Relaxed structures from a DFT study of a neutral As atom on Si's site in clean Si(111)-2×2 with adatoms

They can include metastable forms and reference structures, such as a clean host or a free molecule. Learned potentials proposed many of the starting structures, and made any amorphous part.

A slab (AsH12Si122, net moment 1 μB), relaxed in r2SCAN+rVV10 with the first 36 atoms held:
135
Lattice="13.3149 0 0 6.6575 11.5311 0 0 0 27.5" pbc="T T F"
H 4.438 0 6
H 11.096 0 6
H 1.11 1.922 6
H 7.767 1.922 6
H 4.438 3.844 6
H 11.096 3.844 6
H 7.767 5.766 6
H 14.425 5.766 6
H 4.438 7.687 6
H 11.096 7.687 6
H 7.767 9.609 6
H 14.425 9.609 6
Si 4.438 0 7.49
Si 11.096 0 7.49
Si 1.11 1.922 7.49
Si 7.767 1.922 7.49
Si 4.438 3.844 7.49
Si 11.096 3.844 7.49
Si 7.767 5.766 7.49
Si 14.425 5.766 7.49
Si 4.438 7.687 7.49
Si 11.096 7.687 7.49
Si 7.767 9.609 7.49
Si 14.425 9.609 7.49
Si 0 0 8.275
Si 6.657 0 8.275
Si 3.329 1.922 8.275
Si 9.986 1.922 8.275
Si 6.658 3.844 8.275
Si 13.315 3.844 8.275
Si 3.329 5.766 8.275
Si 9.986 5.766 8.275
Si 6.657 7.687 8.275
Si 13.315 7.687 8.275
Si 9.986 9.609 8.275
Si 16.644 9.609 8.275
Si 0.004 0.007 10.621
Si 3.317 1.922 10.62
Si 9.986 1.922 10.634
Si 13.319 3.837 10.621
Si 6.661 3.851 10.621
Si 3.329 5.766 10.634
Si 9.978 5.766 10.621
Si 6.663 7.678 10.62
Si 13.32 7.697 10.62
Si 9.986 9.609 10.634
Si 16.635 9.609 10.621
Si 13.319 11.524 10.621
Si 2.218 0.001 11.426
Si 5.545 1.922 11.358
Si 12.207 1.922 11.425
Si 2.218 3.843 11.426
Si 8.876 3.846 11.425
Si 5.549 5.766 11.426
Si 12.207 5.768 11.358
Si 8.876 7.686 11.426
Si 15.534 7.689 11.426
Si 5.549 9.607 11.358
Si 12.206 9.61 11.426
Si 15.533 11.529 11.425
Si 5.542 1.922 13.687
Si 12.208 5.77 13.687
Si 5.551 9.605 13.687
Si 2.215 0.006 13.789
Si 12.213 1.922 13.787
Si 2.215 3.838 13.789
Si 8.872 3.851 13.787
Si 5.555 5.766 13.789
Si 8.873 7.681 13.789
Si 15.53 7.694 13.789
Si 12.213 9.61 13.789
Si 15.53 11.524 13.787
Si 4.454 0.028 14.531
Si 7.728 1.922 14.519
Si 4.454 3.816 14.531
Si 11.115 3.878 14.519
Si 14.392 5.766 14.531
Si 4.454 7.715 14.531
Si 11.112 7.66 14.531
Si 7.735 9.609 14.531
Si 17.773 11.497 14.519
Si 1.11 1.922 14.608
Si 7.767 5.766 14.608
Si 14.424 9.609 14.608
Si 4.479 0.069 16.887
Si 7.683 1.923 16.871
Si 4.48 3.775 16.887
Si 11.137 3.917 16.871
Si 14.344 5.765 16.887
Si 11.134 7.617 16.887
Si 17.791 7.758 16.887
Si 7.687 9.612 16.887
Si 17.795 11.459 16.871
Si 1.111 1.923 16.983
Si 7.766 5.768 16.983
Si 14.423 9.609 16.983
Si 9.986 1.922 17.22
Si 3.329 5.766 17.308
Si 9.986 9.609 17.308
Si 13.316 0.009 17.799
Si 3.323 1.922 17.799
Si 6.664 3.849 17.799
Si 13.316 3.836 17.799
Si 9.978 5.763 17.799
Si 6.659 7.684 17.799
Si 13.317 7.692 17.799
Si 16.636 9.613 17.799
Si 13.321 11.527 17.799
Si 9.984 1.925 19.511
Si 16.641 5.77 19.585
Si 9.984 9.614 19.585
Si 6.59 0.13 20.206
Si 3.474 1.925 20.2
Si 6.588 3.717 20.205
Si 13.236 3.967 20.205
Si 10.13 5.762 20.205
Si 13.24 7.563 20.2
Si 6.584 7.815 20.201
Si 16.788 9.618 20.205
Si 19.892 11.411 20.205
Si 8.957 0.142 20.639
Si 12.042 1.923 20.639
Si 8.955 3.707 20.639
Si 15.586 3.94 20.712
Si 5.438 5.765 20.712
Si 15.588 7.598 20.713
Si 8.932 7.782 20.712
Si 12.096 9.612 20.712
Si 8.927 11.44 20.712
Si 5.547 1.923 21.315
Si 12.205 5.767 21.315
Si 18.862 9.61 21.316
Si 16.642 5.767 21.99
Si 9.985 9.611 21.99
As 9.985 1.924 22.175

A slab (AsH12Si122, net moment 1 μB), relaxed in r2SCAN+rVV10 with the first 36 atoms held:
135
Lattice="13.3149 0 0 6.6575 11.5311 0 0 0 27.5" pbc="T T F"
H 4.438 0 6
H 11.096 0 6
H 1.11 1.922 6
H 7.767 1.922 6
H 4.438 3.844 6
H 11.096 3.844 6
H 7.767 5.766 6
H 14.425 5.766 6
H 4.438 7.687 6
H 11.096 7.687 6
H 7.767 9.609 6
H 14.425 9.609 6
Si 4.438 0 7.49
Si 11.096 0 7.49
Si 1.11 1.922 7.49
Si 7.767 1.922 7.49
Si 4.438 3.844 7.49
Si 11.096 3.844 7.49
Si 7.767 5.766 7.49
Si 14.425 5.766 7.49
Si 4.438 7.687 7.49
Si 11.096 7.687 7.49
Si 7.767 9.609 7.49
Si 14.425 9.609 7.49
Si 0 0 8.275
Si 6.657 0 8.275
Si 3.329 1.922 8.275
Si 9.986 1.922 8.275
Si 6.658 3.844 8.275
Si 13.315 3.844 8.275
Si 3.329 5.766 8.275
Si 9.986 5.766 8.275
Si 6.657 7.687 8.275
Si 13.315 7.687 8.275
Si 9.986 9.609 8.275
Si 16.644 9.609 8.275
Si 0.004 0.008 10.621
Si 3.32 1.922 10.621
Si 9.986 1.921 10.634
Si 13.318 3.836 10.621
Si 6.662 3.851 10.621
Si 3.328 5.766 10.633
Si 9.977 5.765 10.621
Si 6.661 7.682 10.622
Si 13.319 7.695 10.621
Si 9.986 9.61 10.633
Si 16.635 9.61 10.621
Si 13.32 11.524 10.621
Si 2.218 0.002 11.425
Si 5.547 1.922 11.361
Si 12.207 1.921 11.426
Si 2.217 3.843 11.424
Si 8.876 3.844 11.424
Si 5.549 5.766 11.422
Si 12.205 5.766 11.361
Si 8.876 7.686 11.422
Si 15.533 7.689 11.425
Si 12.207 9.61 11.424
Si 18.862 9.611 11.366
Si 15.534 11.529 11.426
Si 5.549 1.922 13.691
Si 12.205 5.764 13.691
Si 18.86 9.614 13.698
Si 2.216 0.007 13.787
Si 12.213 1.921 13.788
Si 8.874 3.848 13.786
Si 15.528 3.837 13.785
Si 5.554 5.766 13.783
Si 8.873 7.682 13.783
Si 15.529 7.694 13.787
Si 12.214 9.611 13.785
Si 15.531 11.524 13.788
Si 4.455 0.029 14.529
Si 7.735 1.92 14.528
Si 4.453 3.816 14.523
Si 11.113 3.871 14.528
Si 14.391 5.765 14.529
Si 4.454 7.715 14.527
Si 11.113 7.661 14.523
Si 7.735 9.609 14.527
Si 17.767 11.507 14.541
Si 1.11 1.922 14.608
Si 7.767 5.765 14.598
Si 14.424 9.609 14.608
Si 4.482 0.07 16.884
Si 7.696 1.914 16.879
Si 4.472 3.775 16.878
Si 11.138 3.901 16.879
Si 14.342 5.763 16.884
Si 11.138 7.624 16.878
Si 17.791 7.757 16.881
Si 7.687 9.611 16.881
Si 17.785 11.476 16.896
Si 1.111 1.921 16.982
Si 7.764 5.771 16.97
Si 14.425 9.608 16.982
Si 16.641 5.767 17.303
Si 9.986 9.612 17.303
Si 9.98 1.932 17.357
Si 0.004 0.005 17.795
Si 3.324 1.921 17.797
Si 6.663 3.847 17.767
Si 13.319 3.835 17.8
Si 9.98 5.762 17.767
Si 6.659 7.684 17.791
Si 13.317 7.691 17.797
Si 16.638 9.609 17.795
Si 13.321 11.523 17.8
Si 9.991 1.914 19.634
Si 16.64 5.767 19.58
Si 9.987 9.614 19.58
Si 6.601 0.116 20.2
Si 3.481 1.932 20.2
Si 6.536 3.711 20.151
Si 13.242 3.951 20.2
Si 10.162 5.804 20.151
Si 13.23 7.561 20.2
Si 6.584 7.815 20.192
Si 16.786 9.618 20.19
Si 19.894 11.412 20.19
Si 8.94 0.103 20.747
Si 12.084 1.919 20.747
Si 15.588 3.942 20.713
Si 5.433 5.77 20.709
Si 15.586 7.597 20.707
Si 8.93 7.789 20.709
Si 12.093 9.612 20.713
Si 8.929 11.441 20.707
As 8.935 3.743 20.812
Si 5.564 1.918 21.314
Si 12.201 5.75 21.314
Si 18.862 9.611 21.307
Si 16.638 5.77 21.99
Si 9.985 9.616 21.99
Si 10.054 1.804 22.21

A slab (AsH12Si122, net moment 1 μB), relaxed in r2SCAN+rVV10 with the first 36 atoms held:
135
Lattice="13.3149 0 0 6.6575 11.5311 0 0 0 27.5" pbc="T T F"
H 4.438 0 6
H 11.096 0 6
H 1.11 1.922 6
H 7.767 1.922 6
H 4.438 3.844 6
H 11.096 3.844 6
H 7.767 5.766 6
H 14.425 5.766 6
H 4.438 7.687 6
H 11.096 7.687 6
H 7.767 9.609 6
H 14.425 9.609 6
Si 4.438 0 7.49
Si 11.096 0 7.49
Si 1.11 1.922 7.49
Si 7.767 1.922 7.49
Si 4.438 3.844 7.49
Si 11.096 3.844 7.49
Si 7.767 5.766 7.49
Si 14.425 5.766 7.49
Si 4.438 7.687 7.49
Si 11.096 7.687 7.49
Si 7.767 9.609 7.49
Si 14.425 9.609 7.49
Si 0 0 8.275
Si 6.657 0 8.275
Si 3.329 1.922 8.275
Si 9.986 1.922 8.275
Si 6.658 3.844 8.275
Si 13.315 3.844 8.275
Si 3.329 5.766 8.275
Si 9.986 5.766 8.275
Si 6.657 7.687 8.275
Si 13.315 7.687 8.275
Si 9.986 9.609 8.275
Si 16.644 9.609 8.275
Si 13.318 0.008 10.62
Si 3.319 1.923 10.621
Si 9.987 1.922 10.634
Si 13.318 3.837 10.621
Si 6.662 3.853 10.621
Si 3.328 5.766 10.634
Si 9.977 5.767 10.62
Si 6.661 7.681 10.621
Si 13.32 7.694 10.621
Si 9.986 9.609 10.634
Si 16.635 9.608 10.621
Si 13.32 11.523 10.62
Si 2.217 0.001 11.423
Si 5.548 1.921 11.356
Si 12.208 1.922 11.427
Si 8.876 3.846 11.423
Si 15.532 3.844 11.425
Si 5.549 5.767 11.425
Si 12.204 5.766 11.362
Si 8.875 7.686 11.427
Si 15.533 7.689 11.428
Si 5.548 9.611 11.362
Si 12.207 9.608 11.423
Si 15.534 11.529 11.423
Si 5.547 1.923 13.685
Si 12.206 5.766 13.693
Si 5.547 9.608 13.693
Si 2.212 0.006 13.784
Si 12.213 1.922 13.79
Si 15.528 3.841 13.787
Si 8.875 3.853 13.784
Si 5.553 5.77 13.787
Si 8.873 7.681 13.79
Si 15.532 7.692 13.791
Si 12.214 9.606 13.785
Si 15.533 11.522 13.785
Si 4.453 0.026 14.513
Si 7.737 1.922 14.514
Si 4.455 3.816 14.518
Si 11.113 3.872 14.531
Si 14.388 5.767 14.536
Si 4.456 7.72 14.536
Si 11.112 7.658 14.531
Si 7.734 9.609 14.531
Si 17.771 11.503 14.532
Si 1.112 1.923 14.607
Si 7.765 5.764 14.607
Si 14.425 9.608 14.607
Si 4.469 0.063 16.865
Si 7.698 1.927 16.865
Si 4.467 3.795 16.864
Si 11.142 3.913 16.888
Si 14.353 5.767 16.887
Si 11.141 7.617 16.888
Si 17.788 7.75 16.887
Si 7.683 9.604 16.888
Si 17.792 11.457 16.888
Si 14.417 1.924 16.983
Si 7.769 5.773 16.983
Si 14.431 9.598 16.983
Si 9.992 1.922 17.305
Si 16.641 5.771 17.34
Si 9.983 9.604 17.302
Si 13.316 11.53 17.748
Si 0.005 0.004 17.798
Si 3.329 1.927 17.762
Si 6.653 3.846 17.762
Si 13.322 3.842 17.808
Si 9.981 5.763 17.798
Si 6.655 7.681 17.808
Si 13.319 7.69 17.81
Si 16.639 9.607 17.81
Si 9.995 1.921 19.584
Si 16.642 5.769 19.611
Si 9.982 9.601 19.582
Si 6.62 0.066 20.14
Si 3.392 1.947 20.153
Si 6.605 3.802 20.154
Si 13.27 3.967 20.208
Si 10.135 5.766 20.201
Si 13.273 7.558 20.21
Si 6.572 7.788 20.208
Si 16.776 9.582 20.21
Si 6.583 11.403 20.201
Si 8.954 0.093 20.721
Si 12.104 1.927 20.706
Si 8.941 3.74 20.72
Si 8.922 7.778 20.704
Si 12.086 9.589 20.718
Si 8.934 11.424 20.718
Si 15.609 3.991 20.774
Si 5.383 5.774 20.774
Si 15.611 7.554 20.764
As 5.547 1.923 21.188
Si 12.212 5.763 21.313
Si 5.546 9.602 21.313
Si 9.993 1.921 22.002
Si 9.983 9.603 21.999
Si 16.642 5.769 22.199

A slab (AsH12Si122, net moment 1 μB), relaxed in r2SCAN+rVV10 with the first 36 atoms held:
135
Lattice="13.3149 0 0 6.6575 11.5311 0 0 0 27.5" pbc="T T F"
H 4.438 0 6
H 11.096 0 6
H 1.11 1.922 6
H 7.767 1.922 6
H 4.438 3.844 6
H 11.096 3.844 6
H 7.767 5.766 6
H 14.425 5.766 6
H 4.438 7.687 6
H 11.096 7.687 6
H 7.767 9.609 6
H 14.425 9.609 6
Si 4.438 0 7.49
Si 11.096 0 7.49
Si 1.11 1.922 7.49
Si 7.767 1.922 7.49
Si 4.438 3.844 7.49
Si 11.096 3.844 7.49
Si 7.767 5.766 7.49
Si 14.425 5.766 7.49
Si 4.438 7.687 7.49
Si 11.096 7.687 7.49
Si 7.767 9.609 7.49
Si 14.425 9.609 7.49
Si 0 0 8.275
Si 6.657 0 8.275
Si 3.329 1.922 8.275
Si 9.986 1.922 8.275
Si 6.658 3.844 8.275
Si 13.315 3.844 8.275
Si 3.329 5.766 8.275
Si 9.986 5.766 8.275
Si 6.657 7.687 8.275
Si 13.315 7.687 8.275
Si 9.986 9.609 8.275
Si 16.644 9.609 8.275
Si 0.005 0.007 10.621
Si 3.318 1.922 10.62
Si 9.986 1.922 10.633
Si 13.32 3.837 10.621
Si 6.661 3.852 10.621
Si 3.329 5.766 10.634
Si 9.978 5.767 10.621
Si 6.662 7.679 10.62
Si 13.32 7.697 10.62
Si 9.986 9.609 10.634
Si 16.635 9.608 10.621
Si 13.318 11.524 10.621
Si 2.219 0.001 11.427
Si 5.545 1.922 11.359
Si 12.208 1.922 11.423
Si 2.219 3.843 11.427
Si 8.875 3.846 11.423
Si 5.549 5.766 11.427
Si 12.207 5.768 11.359
Si 8.876 7.687 11.427
Si 15.533 7.688 11.427
Si 5.549 9.607 11.359
Si 12.206 9.609 11.427
Si 15.533 11.529 11.423
Si 5.543 1.922 13.688
Si 12.208 5.77 13.688
Si 5.55 9.605 13.688
Si 2.216 0.006 13.79
Si 12.215 1.922 13.784
Si 2.216 3.838 13.79
Si 8.872 3.852 13.784
Si 5.554 5.766 13.79
Si 8.873 7.682 13.79
Si 15.53 7.693 13.79
Si 12.212 9.609 13.79
Si 15.529 11.523 13.784
Si 4.456 0.028 14.534
Si 7.73 1.922 14.517
Si 4.456 3.816 14.533
Si 11.114 3.876 14.516
Si 14.392 5.765 14.534
Si 11.111 7.659 14.533
Si 17.768 7.716 14.534
Si 7.734 9.611 14.534
Si 17.772 11.499 14.517
Si 1.11 1.922 14.607
Si 7.767 5.766 14.607
Si 14.424 9.608 14.607
Si 4.482 0.07 16.891
Si 7.68 1.922 16.866
Si 4.482 3.775 16.89
Si 11.139 3.919 16.866
Si 14.342 5.762 16.891
Si 11.134 7.615 16.89
Si 17.791 7.761 16.891
Si 7.685 9.613 16.891
Si 17.796 11.456 16.866
Si 1.112 1.922 16.981
Si 7.765 5.769 16.981
Si 14.423 9.607 16.981
Si 9.986 1.922 17.22
Si 3.329 5.765 17.31
Si 9.986 9.609 17.31
Si 13.316 0.013 17.802
Si 3.324 1.922 17.801
Si 13.316 3.831 17.802
Si 6.668 3.852 17.802
Si 9.974 5.76 17.802
Si 6.66 7.684 17.801
Si 13.317 7.692 17.801
Si 16.632 9.615 17.802
Si 13.325 11.524 17.802
As 9.985 1.924 19.547
Si 16.642 5.769 19.586
Si 9.984 9.612 19.586
Si 6.602 0.133 20.204
Si 3.473 1.924 20.203
Si 6.601 3.713 20.203
Si 13.228 3.958 20.204
Si 10.128 5.749 20.203
Si 13.241 7.564 20.203
Si 6.585 7.813 20.203
Si 16.785 9.63 20.204
Si 19.884 11.419 20.204
Si 15.581 3.939 20.711
Si 5.442 5.76 20.711
Si 15.591 7.602 20.711
Si 8.934 7.776 20.711
Si 12.1 9.616 20.711
Si 8.922 11.439 20.711
Si 8.954 0.135 20.806
Si 12.05 1.923 20.806
Si 8.953 3.712 20.806
Si 5.55 1.922 21.313
Si 12.204 5.764 21.313
Si 18.861 9.612 21.313
Si 16.643 5.767 21.992
Si 9.985 9.61 21.992
Si 9.985 1.923 22.25

A slab (AsH12Si122, net moment 1 μB), relaxed in r2SCAN+rVV10 with the first 36 atoms held:
135
Lattice="13.3149 0 0 6.6575 11.5311 0 0 0 27.5" pbc="T T F"
H 4.438 0 6
H 11.096 0 6
H 1.11 1.922 6
H 7.767 1.922 6
H 4.438 3.844 6
H 11.096 3.844 6
H 7.767 5.766 6
H 14.425 5.766 6
H 4.438 7.687 6
H 11.096 7.687 6
H 7.767 9.609 6
H 14.425 9.609 6
Si 4.438 0 7.49
Si 11.096 0 7.49
Si 1.11 1.922 7.49
Si 7.767 1.922 7.49
Si 4.438 3.844 7.49
Si 11.096 3.844 7.49
Si 7.767 5.766 7.49
Si 14.425 5.766 7.49
Si 4.438 7.687 7.49
Si 11.096 7.687 7.49
Si 7.767 9.609 7.49
Si 14.425 9.609 7.49
Si 0 0 8.275
Si 6.657 0 8.275
Si 3.329 1.922 8.275
Si 9.986 1.922 8.275
Si 6.658 3.844 8.275
Si 13.315 3.844 8.275
Si 3.329 5.766 8.275
Si 9.986 5.766 8.275
Si 6.657 7.687 8.275
Si 13.315 7.687 8.275
Si 9.986 9.609 8.275
Si 16.644 9.609 8.275
Si 0.003 0.008 10.621
Si 3.318 1.922 10.62
Si 9.987 1.922 10.634
Si 13.318 3.836 10.621
Si 6.662 3.851 10.621
Si 3.328 5.766 10.634
Si 9.978 5.766 10.621
Si 6.662 7.68 10.62
Si 13.32 7.696 10.62
Si 9.986 9.61 10.634
Si 16.635 9.61 10.621
Si 13.32 11.524 10.621
Si 2.217 0.001 11.424
Si 8.876 -0.001 11.427
Si 5.546 1.922 11.358
Si 12.207 1.922 11.428
Si 2.218 3.843 11.425
Si 8.877 3.845 11.425
Si 5.549 5.766 11.423
Si 12.206 5.767 11.36
Si 8.876 7.686 11.425
Si 15.533 7.69 11.426
Si 5.548 9.608 11.361
Si 12.207 9.609 11.424
Si 5.548 1.92 13.687
Si 12.204 5.765 13.689
Si 5.548 9.61 13.69
Si 2.214 0.007 13.786
Si 12.211 1.921 13.79
Si 8.877 3.848 13.787
Si 15.527 3.837 13.788
Si 5.555 5.768 13.785
Si 8.874 7.684 13.788
Si 15.529 7.695 13.788
Si 12.215 9.608 13.786
Si 15.533 11.524 13.789
Si 4.454 0.026 14.523
Si 7.731 1.922 14.524
Si 4.455 3.816 14.519
Si 11.116 3.874 14.532
Si 14.39 5.766 14.528
Si 11.114 7.66 14.529
Si 17.768 7.716 14.528
Si 7.734 9.611 14.53
Si 17.772 11.499 14.534
Si 1.108 1.921 14.61
Si 7.768 5.764 14.599
Si 14.425 9.611 14.61
Si 4.481 0.064 16.876
Si 7.71 1.901 16.874
Si 4.459 3.776 16.876
Si 11.133 3.904 16.881
Si 14.335 5.762 16.884
Si 11.136 7.619 16.885
Si 17.787 7.763 16.884
Si 7.687 9.62 16.886
Si 17.792 11.466 16.882
Si 14.417 1.922 16.985
Si 7.782 5.786 16.976
Si 14.428 9.609 16.985
Si 9.996 1.919 17.33
Si 16.635 5.771 17.294
Si 9.986 9.609 17.306
Si 6.667 3.85 17.714
Si 13.314 0.008 17.812
Si 3.32 1.913 17.784
Si 13.314 3.837 17.807
Si 9.989 5.763 17.8
Si 6.657 7.689 17.789
Si 13.319 7.694 17.799
Si 16.638 9.613 17.807
Si 13.315 11.523 17.798
Si 9.987 1.905 19.599
Si 16.626 5.764 19.573
Si 9.986 9.616 19.584
Si 6.619 0.112 20.192
Si 3.462 1.919 20.18
As 6.625 3.751 20.164
Si 13.219 3.944 20.207
Si 10.124 5.769 20.196
Si 13.238 7.557 20.204
Si 6.606 7.834 20.188
Si 16.78 9.63 20.207
Si 19.878 11.427 20.213
Si 15.573 3.929 20.698
Si 5.409 5.813 20.705
Si 15.598 7.598 20.707
Si 8.944 7.789 20.717
Si 12.096 9.616 20.714
Si 8.92 11.435 20.713
Si 8.952 0.126 20.757
Si 12.039 1.923 20.77
Si 9.021 3.712 20.766
Si 5.54 1.899 21.321
Si 12.2 5.756 21.317
Si 18.858 9.608 21.318
Si 16.623 5.742 21.996
Si 9.991 9.62 21.995
Si 9.974 1.895 22.206

A slab (AsH12Si122, net moment 1 μB), relaxed in r2SCAN+rVV10 with the first 36 atoms held:
135
Lattice="13.3149 0 0 6.6575 11.5311 0 0 0 27.5" pbc="T T F"
H 4.438 0 6
H 11.096 0 6
H 1.11 1.922 6
H 7.767 1.922 6
H 4.438 3.844 6
H 11.096 3.844 6
H 7.767 5.766 6
H 14.425 5.766 6
H 4.438 7.687 6
H 11.096 7.687 6
H 7.767 9.609 6
H 14.425 9.609 6
Si 4.438 0 7.49
Si 11.096 0 7.49
Si 1.11 1.922 7.49
Si 7.767 1.922 7.49
Si 4.438 3.844 7.49
Si 11.096 3.844 7.49
Si 7.767 5.766 7.49
Si 14.425 5.766 7.49
Si 4.438 7.687 7.49
Si 11.096 7.687 7.49
Si 7.767 9.609 7.49
Si 14.425 9.609 7.49
Si 0 0 8.275
Si 6.657 0 8.275
Si 3.329 1.922 8.275
Si 9.986 1.922 8.275
Si 6.658 3.844 8.275
Si 13.315 3.844 8.275
Si 3.329 5.766 8.275
Si 9.986 5.766 8.275
Si 6.657 7.687 8.275
Si 13.315 7.687 8.275
Si 9.986 9.609 8.275
Si 16.644 9.609 8.275
Si 0.005 0.007 10.621
Si 3.319 1.922 10.621
Si 9.986 1.922 10.634
Si 13.32 3.837 10.621
Si 6.661 3.852 10.621
Si 3.329 5.766 10.634
Si 9.977 5.767 10.621
Si 6.662 7.679 10.621
Si 13.32 7.696 10.621
Si 9.986 9.609 10.634
Si 16.635 9.608 10.621
Si 13.318 11.523 10.621
Si 2.219 0.001 11.426
Si 5.546 1.922 11.36
Si 12.207 1.922 11.423
Si 2.219 3.843 11.426
Si 8.876 3.845 11.423
Si 5.549 5.766 11.426
Si 12.206 5.767 11.36
Si 8.876 7.687 11.426
Si 15.533 7.688 11.426
Si 5.548 9.608 11.36
Si 12.206 9.609 11.426
Si 15.533 11.53 11.423
Si 5.541 1.922 13.689
Si 12.209 5.771 13.689
Si 5.551 9.603 13.689
Si 2.216 0.006 13.788
Si 12.219 1.922 13.786
Si 2.216 3.838 13.788
Si 8.87 3.856 13.785
Si 5.554 5.766 13.788
Si 8.873 7.682 13.788
Si 15.531 7.693 13.788
Si 12.212 9.609 13.788
Si 15.527 11.519 13.786
Si 4.455 0.027 14.533
Si 7.732 1.922 14.514
Si 4.455 3.817 14.533
Si 11.113 3.874 14.514
Si 14.393 5.765 14.533
Si 4.453 7.715 14.533
Si 11.111 7.66 14.533
Si 7.736 9.61 14.533
Si 17.77 11.501 14.514
Si 1.114 1.922 14.61
Si 7.765 5.769 14.61
Si 14.423 9.606 14.61
Si 4.481 0.072 16.888
Si 7.632 1.922 16.86
Si 4.481 3.773 16.887
Si 11.163 3.961 16.86
Si 14.341 5.764 16.888
Si 11.136 7.615 16.887
Si 17.793 7.761 16.888
Si 7.683 9.612 16.888
Si 17.82 11.415 16.86
Si 1.113 1.922 16.982
Si 7.765 5.769 16.982
Si 14.423 9.607 16.982
As 9.986 1.922 17.301
Si 3.329 5.766 17.314
Si 9.986 9.609 17.314
Si 0.012 0.013 17.822
Si 3.324 1.922 17.807
Si 13.327 3.831 17.822
Si 6.662 3.861 17.822
Si 9.969 5.77 17.822
Si 6.66 7.684 17.807
Si 13.317 7.692 17.807
Si 16.626 9.605 17.822
Si 13.32 11.514 17.822
Si 9.985 1.924 19.615
Si 16.642 5.769 19.588
Si 9.984 9.613 19.588
Si 6.607 0.128 20.22
Si 3.474 1.924 20.209
Si 6.605 3.718 20.22
Si 13.23 3.952 20.22
Si 10.122 5.748 20.22
Si 13.24 7.562 20.209
Si 6.585 7.814 20.209
Si 16.779 9.631 20.22
Si 19.886 11.425 20.22
Si 8.956 0.139 20.741
Si 12.045 1.923 20.741
Si 8.955 3.708 20.741
Si 15.582 3.94 20.713
Si 5.441 5.761 20.713
Si 15.591 7.6 20.713
Si 8.935 7.778 20.713
Si 12.098 9.616 20.713
Si 8.924 11.439 20.713
Si 5.55 1.922 21.315
Si 12.204 5.764 21.315
Si 18.861 9.612 21.315
Si 16.643 5.767 21.988
Si 9.986 9.61 21.988
Si 9.985 1.924 22.173

A slab (AsH12Si122, net moment 1 μB), relaxed in r2SCAN+rVV10 with the first 36 atoms held:
135
Lattice="13.3149 0 0 6.6575 11.5311 0 0 0 27.5" pbc="T T F"
H 4.438 0 6
H 11.096 0 6
H 1.11 1.922 6
H 7.767 1.922 6
H 4.438 3.844 6
H 11.096 3.844 6
H 7.767 5.766 6
H 14.425 5.766 6
H 4.438 7.687 6
H 11.096 7.687 6
H 7.767 9.609 6
H 14.425 9.609 6
Si 4.438 0 7.49
Si 11.096 0 7.49
Si 1.11 1.922 7.49
Si 7.767 1.922 7.49
Si 4.438 3.844 7.49
Si 11.096 3.844 7.49
Si 7.767 5.766 7.49
Si 14.425 5.766 7.49
Si 4.438 7.687 7.49
Si 11.096 7.687 7.49
Si 7.767 9.609 7.49
Si 14.425 9.609 7.49
Si 0 0 8.275
Si 6.657 0 8.275
Si 3.329 1.922 8.275
Si 9.986 1.922 8.275
Si 6.658 3.844 8.275
Si 13.315 3.844 8.275
Si 3.329 5.766 8.275
Si 9.986 5.766 8.275
Si 6.657 7.687 8.275
Si 13.315 7.687 8.275
Si 9.986 9.609 8.275
Si 16.644 9.609 8.275
Si 0.004 0.008 10.622
Si 3.317 1.921 10.62
Si 9.988 1.921 10.634
Si 13.319 3.836 10.622
Si 6.662 3.851 10.621
Si 9.979 5.766 10.621
Si 16.642 5.767 10.634
Si 6.662 7.682 10.62
Si 13.319 7.696 10.621
Si 9.986 9.61 10.634
Si 16.635 9.61 10.622
Si 13.32 11.522 10.621
Si 2.217 0 11.427
Si 8.876 0 11.428
Si 5.546 1.921 11.354
Si 12.207 1.922 11.429
Si 2.219 3.843 11.426
Si 8.878 3.844 11.422
Si 5.549 5.767 11.42
Si 12.207 5.767 11.362
Si 8.876 7.686 11.424
Si 15.533 7.69 11.427
Si 5.548 9.61 11.363
Si 12.207 9.609 11.426
Si 5.544 1.913 13.681
Si 12.206 5.765 13.691
Si 18.862 9.612 13.692
Si 2.214 0.005 13.789
Si 12.212 1.921 13.792
Si 8.883 3.848 13.783
Si 15.524 3.837 13.789
Si 5.551 5.773 13.781
Si 8.876 7.687 13.787
Si 15.528 7.696 13.79
Si 12.213 9.607 13.789
Si 15.534 11.522 13.792
Si 4.452 0.024 14.53
Si 7.728 1.926 14.513
Si 4.46 3.814 14.507
Si 11.119 3.874 14.536
Si 14.392 5.767 14.532
Si 11.113 7.657 14.533
Si 17.767 7.72 14.531
Si 7.732 9.608 14.534
Si 17.772 11.502 14.54
Si 1.11 1.919 14.613
Si 7.767 5.761 14.584
Si 14.423 9.611 14.613
Si 4.48 0.062 16.884
Si 7.72 1.876 16.858
Si 4.432 3.771 16.857
Si 11.138 3.908 16.885
Si 14.339 5.76 16.886
Si 11.13 7.614 16.888
Si 17.789 7.769 16.886
Si 7.686 9.611 16.888
Si 17.787 11.471 16.889
Si 1.109 1.922 16.986
Si 7.798 5.811 16.953
Si 14.426 9.615 16.987
Si 16.64 5.783 17.313
Si 9.985 9.606 17.314
Si 10 1.931 17.357
Si 13.316 0.005 17.815
Si 3.324 1.906 17.81
As 6.663 3.849 17.795
Si 13.319 3.836 17.815
Si 9.991 5.755 17.823
Si 6.65 7.685 17.811
Si 13.317 7.693 17.802
Si 16.635 9.616 17.815
Si 13.307 11.523 17.823
Si 9.978 1.915 19.624
Si 3.33 5.752 19.586
Si 9.985 9.607 19.588
Si 6.62 0.112 20.222
Si 3.464 1.92 20.21
Si 13.225 3.941 20.214
Si 10.114 5.743 20.221
Si 13.24 7.556 20.204
Si 6.59 7.81 20.213
Si 16.778 9.631 20.214
Si 19.884 11.426 20.213
Si 6.611 3.705 20.309
Si 15.576 3.935 20.715
Si 5.433 5.764 20.717
Si 15.594 7.599 20.698
Si 8.938 7.775 20.716
Si 12.097 9.609 20.713
Si 8.92 11.43 20.713
Si 8.955 0.124 20.773
Si 12.051 1.917 20.762
Si 8.962 3.711 20.778
Si 5.542 1.9 21.306
Si 12.202 5.756 21.309
Si 18.861 9.61 21.309
Si 16.633 5.765 21.988
Si 9.988 9.609 21.993
Si 9.99 1.912 22.191
